Relaxed structures from a DFT study of CH4 adsorbed on amorphous HfO2 with 6.7 F per nm²

They can include metastable forms and reference structures, such as a clean host or a free molecule. Learned potentials proposed many of the starting structures, and made any amorphous part.

A slab (CF8H10Hf28O55), relaxed in r2SCAN+rVV10 with the first 49 atoms held:
102
Lattice="11.0452 0 0 -0.3012 10.8186 0 0 0 30" pbc="T T F"
H 3.936 6.808 5
O 4.146 7.473 5.655
H 0.503 1.544 6.021
H 2.618 3.776 6.006
O 1.034 0.885 6.479
O 1.971 3.436 6.627
H 6.892 8.544 6.691
O 1.544 9.102 6.869
O 9.528 8.735 7.066
Hf 3.057 7.979 7.209
H 4.377 10.627 7.22
O 2.018 6.307 7.3
O 4.565 9.685 7.311
O 6.901 8.257 7.61
Hf -0.088 9.996 7.559
O 10.165 4.413 7.75
Hf 2.333 1.742 7.914
O 4.261 1.958 7.916
Hf 1.026 4.792 7.981
H 6.879 6.044 7.958
O 9.872 0.572 8.287
O 6.962 5.309 8.578
O 7.571 2.533 8.751
Hf 8.725 8.243 8.782
O 1.72 0.124 8.932
Hf 5.617 9.168 9.042
O 1.548 3.061 9.13
Hf 8.717 4.309 9.109
O 3.958 7.954 9.117
Hf 5.618 2.347 9.356
O 9.403 6.454 9.389
O 10.53 9.066 9.431
O 5.564 0.263 9.567
Hf 8.797 1.012 9.78
O 7.66 9.826 9.836
O 0.983 5.385 9.872
O 5.046 4.194 9.951
O 6.887 7.56 9.973
O 9.74 2.813 10.215
Hf 6.206 5.764 10.69
O 1.466 8.172 10.661
Hf 0.733 10.249 10.7
Hf -0.152 6.857 10.828
Hf 0.517 3.438 10.92
O 7.726 4.499 10.956
O 4.279 2.079 11.061
O 6.846 1.814 11.203
Hf 3.387 7.977 11.179
O 5.192 9.052 11.168
O 9.952 0.183 11.261
O 0.978 1.497 11.355
O 4.181 6.146 11.36
O 10.297 5.041 11.611
O 2.767 10.191 11.583
Hf 5.165 0.324 11.652
Hf 4.037 3.959 11.816
O 9.403 8.119 11.823
Hf 7.388 8.707 11.752
O 2.05 4.095 12.189
O 6.863 6.836 12.388
O 6.703 10.458 12.541
Hf 7.391 3.186 12.599
O 5.777 4.404 12.656
O 0.409 9.891 12.732
O 0.403 6.85 12.934
Hf 10.733 1.059 12.994
O 2.974 8.085 13.235
O 8.798 1.779 13.31
O -0.042 3.14 13.254
O 4.436 0.122 13.546
O 3.799 2.727 13.539
Hf 10.304 5.125 13.598
O 8.317 4.727 13.755
Hf 10.12 8.608 13.774
Hf 2.222 10.105 13.755
O 7.862 8.651 13.93
O 1.531 1.173 14.033
O 6.408 1.924 13.98
Hf 1.921 3.296 14.127
Hf 7.785 0.266 14.205
Hf 7.492 6.593 14.244
O 9.506 10.512 14.347
O 3.317 5.157 14.378
Hf 1.91 6.85 14.405
O 9.488 6.811 14.624
O 0.854 5.018 14.847
F 5.48 7.108 14.769
Hf 4.631 1.598 14.918
O 0.954 8.604 14.866
F 3.347 0.011 15.64
F 6.357 0.169 15.702
F 5.228 3.504 15.795
Hf 4.641 5.483 15.778
F 2.878 2.633 15.867
F 6.783 5.544 15.913
H 8.028 2.483 15.952
F 3.182 7.047 16.049
H 9.189 1.142 16.368
C 8.746 2.094 16.676
H 9.558 2.813 16.777
H 8.25 1.959 17.633
F 4.231 5.272 17.615

A slab (CF8H10Hf28O55), relaxed in r2SCAN+rVV10 with the first 49 atoms held:
102
Lattice="11.0452 0 0 -0.3012 10.8186 0 0 0 30" pbc="T T F"
H 3.936 6.808 5
O 4.146 7.473 5.655
H 0.503 1.544 6.021
H 2.618 3.776 6.006
O 1.034 0.885 6.479
O 1.971 3.436 6.627
H 6.892 8.544 6.691
O 1.544 9.102 6.869
O 9.528 8.735 7.066
Hf 3.057 7.979 7.209
H 4.377 10.627 7.22
O 2.018 6.307 7.3
O 4.565 9.685 7.311
O 6.901 8.257 7.61
Hf -0.088 9.996 7.559
O 10.165 4.413 7.75
Hf 2.333 1.742 7.914
O 4.261 1.958 7.916
Hf 1.026 4.792 7.981
H 6.879 6.044 7.958
O 9.872 0.572 8.287
O 6.962 5.309 8.578
O 7.571 2.533 8.751
Hf 8.725 8.243 8.782
O 1.72 0.124 8.932
Hf 5.617 9.168 9.042
O 1.548 3.061 9.13
Hf 8.717 4.309 9.109
O 3.958 7.954 9.117
Hf 5.618 2.347 9.356
O 9.403 6.454 9.389
O 10.53 9.066 9.431
O 5.564 0.263 9.567
Hf 8.797 1.012 9.78
O 7.66 9.826 9.836
O 0.983 5.385 9.872
O 5.046 4.194 9.951
O 6.887 7.56 9.973
O 9.74 2.813 10.215
Hf 6.206 5.764 10.69
O 1.466 8.172 10.661
Hf 0.733 10.249 10.7
Hf -0.152 6.857 10.828
Hf 0.517 3.438 10.92
O 7.726 4.499 10.956
O 4.279 2.079 11.061
O 6.846 1.814 11.203
Hf 3.387 7.977 11.179
O 5.192 9.052 11.168
O 9.952 0.183 11.261
O 0.978 1.497 11.355
O 4.181 6.146 11.36
O 10.297 5.041 11.611
O 2.767 10.191 11.584
Hf 5.165 0.324 11.652
Hf 4.037 3.959 11.816
O 9.403 8.119 11.823
Hf 7.388 8.707 11.752
O 2.05 4.095 12.189
O 6.863 6.836 12.388
O 6.703 10.458 12.54
Hf 7.391 3.186 12.599
O 5.777 4.404 12.655
O 0.409 9.891 12.733
O 0.403 6.85 12.934
Hf 10.734 1.059 12.994
O 2.974 8.085 13.235
O 8.798 1.779 13.309
O -0.042 3.14 13.254
O 4.437 0.121 13.547
O 3.799 2.726 13.539
Hf 10.304 5.125 13.598
O 8.317 4.728 13.754
Hf 10.12 8.609 13.774
Hf 2.222 10.105 13.755
O 7.862 8.651 13.93
O 1.532 1.173 14.033
O 6.408 1.923 13.978
Hf 1.921 3.296 14.127
Hf 7.786 0.266 14.204
Hf 7.493 6.593 14.244
O 9.506 10.513 14.348
O 3.317 5.157 14.378
Hf 1.91 6.851 14.405
O 9.488 6.811 14.624
O 0.853 5.018 14.847
F 5.48 7.108 14.768
Hf 4.632 1.598 14.918
O 0.954 8.604 14.866
F 3.348 0.012 15.64
F 6.363 0.174 15.705
F 5.229 3.504 15.794
Hf 4.641 5.483 15.778
F 2.878 2.634 15.867
F 6.783 5.544 15.913
H 8.021 2.497 15.954
F 3.182 7.047 16.049
H 9.193 1.166 16.37
C 8.787 2.144 16.645
H 9.613 2.855 16.64
H 8.362 2.078 17.643
F 4.231 5.271 17.615

A slab (CF8H10Hf28O55), relaxed in r2SCAN+rVV10 with the first 49 atoms held:
102
Lattice="11.0452 0 0 -0.3012 10.8186 0 0 0 30" pbc="T T F"
H 3.936 6.808 5
O 4.146 7.473 5.655
H 0.503 1.544 6.021
H 2.618 3.776 6.006
O 1.034 0.885 6.479
O 1.971 3.436 6.627
H 6.892 8.544 6.691
O 1.544 9.102 6.869
O 9.528 8.735 7.066
Hf 3.057 7.979 7.209
H 4.377 10.627 7.22
O 2.018 6.307 7.3
O 4.565 9.685 7.311
O 6.901 8.257 7.61
Hf -0.088 9.996 7.559
O 10.165 4.413 7.75
Hf 2.333 1.742 7.914
O 4.261 1.958 7.916
Hf 1.026 4.792 7.981
H 6.879 6.044 7.958
O 9.872 0.572 8.287
O 6.962 5.309 8.578
O 7.571 2.533 8.751
Hf 8.725 8.243 8.782
O 1.72 0.124 8.932
Hf 5.617 9.168 9.042
O 1.548 3.061 9.13
Hf 8.717 4.309 9.109
O 3.958 7.954 9.117
Hf 5.618 2.347 9.356
O 9.403 6.454 9.389
O 10.53 9.066 9.431
O 5.564 0.263 9.567
Hf 8.797 1.012 9.78
O 7.66 9.826 9.836
O 0.983 5.385 9.872
O 5.046 4.194 9.951
O 6.887 7.56 9.973
O 9.74 2.813 10.215
Hf 6.206 5.764 10.69
O 1.466 8.172 10.661
Hf 0.733 10.249 10.7
Hf -0.152 6.857 10.828
Hf 0.517 3.438 10.92
O 7.726 4.499 10.956
O 4.279 2.079 11.061
O 6.846 1.814 11.203
Hf 3.387 7.977 11.179
O 5.192 9.052 11.168
O 9.952 0.183 11.261
O 0.978 1.497 11.355
O 4.181 6.146 11.36
O 10.297 5.041 11.612
O 2.767 10.191 11.584
Hf 5.165 0.324 11.652
Hf 4.037 3.959 11.816
O 9.403 8.119 11.823
Hf 7.388 8.707 11.752
O 2.05 4.095 12.189
O 6.863 6.836 12.388
O 6.703 10.458 12.541
Hf 7.391 3.186 12.599
O 5.777 4.404 12.655
O 0.409 9.891 12.733
O 0.403 6.85 12.934
Hf 10.734 1.059 12.994
O 2.974 8.085 13.235
O 8.798 1.779 13.308
O -0.042 3.14 13.255
O 4.436 0.121 13.546
O 3.799 2.727 13.539
Hf 10.304 5.125 13.598
O 8.317 4.728 13.755
Hf 10.12 8.609 13.774
Hf 2.222 10.105 13.755
O 7.862 8.651 13.93
O 1.532 1.173 14.033
O 6.408 1.924 13.979
Hf 1.921 3.296 14.127
Hf 7.785 0.266 14.204
Hf 7.493 6.593 14.244
O 9.506 10.513 14.347
O 3.317 5.157 14.378
Hf 1.91 6.851 14.405
O 9.488 6.812 14.624
O 0.853 5.018 14.847
F 5.48 7.108 14.768
Hf 4.632 1.598 14.918
O 0.954 8.604 14.866
F 3.348 0.011 15.64
F 6.361 0.172 15.704
F 5.229 3.504 15.794
Hf 4.641 5.483 15.778
F 2.878 2.633 15.867
F 6.783 5.544 15.913
H 8.021 2.501 15.953
F 3.182 7.047 16.049
H 9.193 1.17 16.364
C 8.776 2.14 16.652
H 9.597 2.855 16.676
H 8.334 2.051 17.641
F 4.231 5.271 17.615

A slab (CF8H10Hf28O55), relaxed in r2SCAN+rVV10 with the first 49 atoms held:
102
Lattice="11.0452 0 0 -0.3012 10.8186 0 0 0 30" pbc="T T F"
H 3.936 6.808 5
O 4.146 7.473 5.655
H 0.503 1.544 6.021
H 2.618 3.776 6.006
O 1.034 0.885 6.479
O 1.971 3.436 6.627
H 6.892 8.544 6.691
O 1.544 9.102 6.869
O 9.528 8.735 7.066
Hf 3.057 7.979 7.209
H 4.377 10.627 7.22
O 2.018 6.307 7.3
O 4.565 9.685 7.311
O 6.901 8.257 7.61
Hf -0.088 9.996 7.559
O 10.165 4.413 7.75
Hf 2.333 1.742 7.914
O 4.261 1.958 7.916
Hf 1.026 4.792 7.981
H 6.879 6.044 7.958
O 9.872 0.572 8.287
O 6.962 5.309 8.578
O 7.571 2.533 8.751
Hf 8.725 8.243 8.782
O 1.72 0.124 8.932
Hf 5.617 9.168 9.042
O 1.548 3.061 9.13
Hf 8.717 4.309 9.109
O 3.958 7.954 9.117
Hf 5.618 2.347 9.356
O 9.403 6.454 9.389
O 10.53 9.066 9.431
O 5.564 0.263 9.567
Hf 8.797 1.012 9.78
O 7.66 9.826 9.836
O 0.983 5.385 9.872
O 5.046 4.194 9.951
O 6.887 7.56 9.973
O 9.74 2.813 10.215
Hf 6.206 5.764 10.69
O 1.466 8.172 10.661
Hf 0.733 10.249 10.7
Hf -0.152 6.857 10.828
Hf 0.517 3.438 10.92
O 7.726 4.499 10.956
O 4.279 2.079 11.061
O 6.846 1.814 11.203
Hf 3.387 7.977 11.179
O 5.192 9.052 11.168
O 9.952 0.183 11.261
O 0.978 1.497 11.355
O 4.181 6.146 11.36
O 10.297 5.041 11.612
O 2.767 10.191 11.584
Hf 5.165 0.324 11.652
Hf 4.037 3.959 11.816
O 9.403 8.119 11.823
Hf 7.388 8.707 11.752
O 2.05 4.095 12.189
O 6.863 6.836 12.388
O 6.703 10.458 12.541
Hf 7.391 3.186 12.599
O 5.777 4.404 12.655
O 0.409 9.891 12.733
O 0.403 6.85 12.934
Hf 10.734 1.059 12.994
O 2.974 8.085 13.235
O 8.798 1.779 13.308
O -0.042 3.14 13.254
O 4.436 0.121 13.546
O 3.799 2.727 13.539
Hf 10.304 5.125 13.598
O 8.317 4.728 13.755
Hf 10.12 8.609 13.774
Hf 2.222 10.105 13.755
O 7.862 8.651 13.93
O 1.532 1.173 14.033
O 6.408 1.924 13.978
Hf 1.921 3.296 14.128
Hf 7.785 0.266 14.204
Hf 7.493 6.593 14.244
O 9.506 10.513 14.348
O 3.317 5.157 14.378
Hf 1.91 6.851 14.405
O 9.488 6.811 14.624
O 0.854 5.018 14.847
F 5.48 7.108 14.768
Hf 4.632 1.598 14.918
O 0.954 8.604 14.866
F 3.348 0.012 15.64
F 6.362 0.173 15.704
F 5.229 3.504 15.794
Hf 4.641 5.483 15.778
H 8.024 2.508 15.947
F 2.878 2.633 15.867
F 6.783 5.544 15.913
F 3.182 7.047 16.049
H 9.2 1.181 16.359
C 8.767 2.141 16.656
H 9.58 2.864 16.711
H 8.304 2.03 17.633
F 4.231 5.271 17.615
